Relaxed crystal structures

GdIr2Ga2 (P4/nmm), relaxed in r2SCAN:
{"group": "P4/nmm", "origin": 2, "cell": {"a": 4.236, "c": 10.087}, "sites": [["Gd", "2c", 0.25, 0.25, 0.2364], ["Ir", "2a", 0.75, 0.25, 0], ["Ir", "2c", 0.25, 0.25, 0.6306], ["Ga", "2b", 0.75, 0.25, 0.5], ["Ga", "2c", 0.25, 0.25, 0.8724]]}

Ir2InGa2 (P4/nmm), relaxed in r2SCAN:
{"group": "P4/nmm", "origin": 2, "cell": {"a": 3.836, "c": 11.643}, "sites": [["In", "2c", 0.25, 0.25, 0.2676], ["Ir", "2a", 0.75, 0.25, 0], ["Ir", "2c", 0.25, 0.25, 0.6477], ["Ga", "2b", 0.75, 0.25, 0.5], ["Ga", "2c", 0.25, 0.25, 0.8622]]}

NaIr2Ga2 (P4/nmm), relaxed in r2SCAN:
{"group": "P4/nmm", "origin": 2, "cell": {"a": 4.156, "c": 10.269}, "sites": [["Na", "2c", 0.25, 0.25, 0.2405], ["Ir", "2a", 0.75, 0.25, 0], ["Ir", "2c", 0.25, 0.25, 0.6294], ["Ga", "2b", 0.75, 0.25, 0.5], ["Ga", "2c", 0.25, 0.25, 0.8683]]}

YIr2Ga2 (P4/nmm), relaxed in r2SCAN:
{"group": "P4/nmm", "origin": 2, "cell": {"a": 4.219, "c": 10.084}, "sites": [["Y", "2c", 0.25, 0.25, 0.2346], ["Ir", "2a", 0.75, 0.25, 0], ["Ir", "2c", 0.25, 0.25, 0.6315], ["Ga", "2b", 0.75, 0.25, 0.5], ["Ga", "2c", 0.25, 0.25, 0.8724]]}

GdIrGa5 (P4/mmm), relaxed in r2SCAN:
{"group": "P4/mmm", "cell": {"a": 4.325, "c": 6.839}, "sites": [["Gd", "1a", 0, 0, 0], ["Ir", "1b", 0, 0, 0.5], ["Ga", "1c", 0.5, 0.5, 0], ["Ga", "4i", 0, 0.5, 0.3045]]}

NaIr2GaAs (P4/nmm), relaxed in r2SCAN:
{"group": "P4/nmm", "origin": 2, "cell": {"a": 4.052, "c": 10.553}, "sites": [["Na", "2c", 0.25, 0.25, 0.2529], ["Ir", "2a", 0.75, 0.25, 0], ["Ir", "2c", 0.25, 0.25, 0.64], ["Ga", "2b", 0.75, 0.25, 0.5], ["As", "2c", 0.25, 0.25, 0.8676]]}
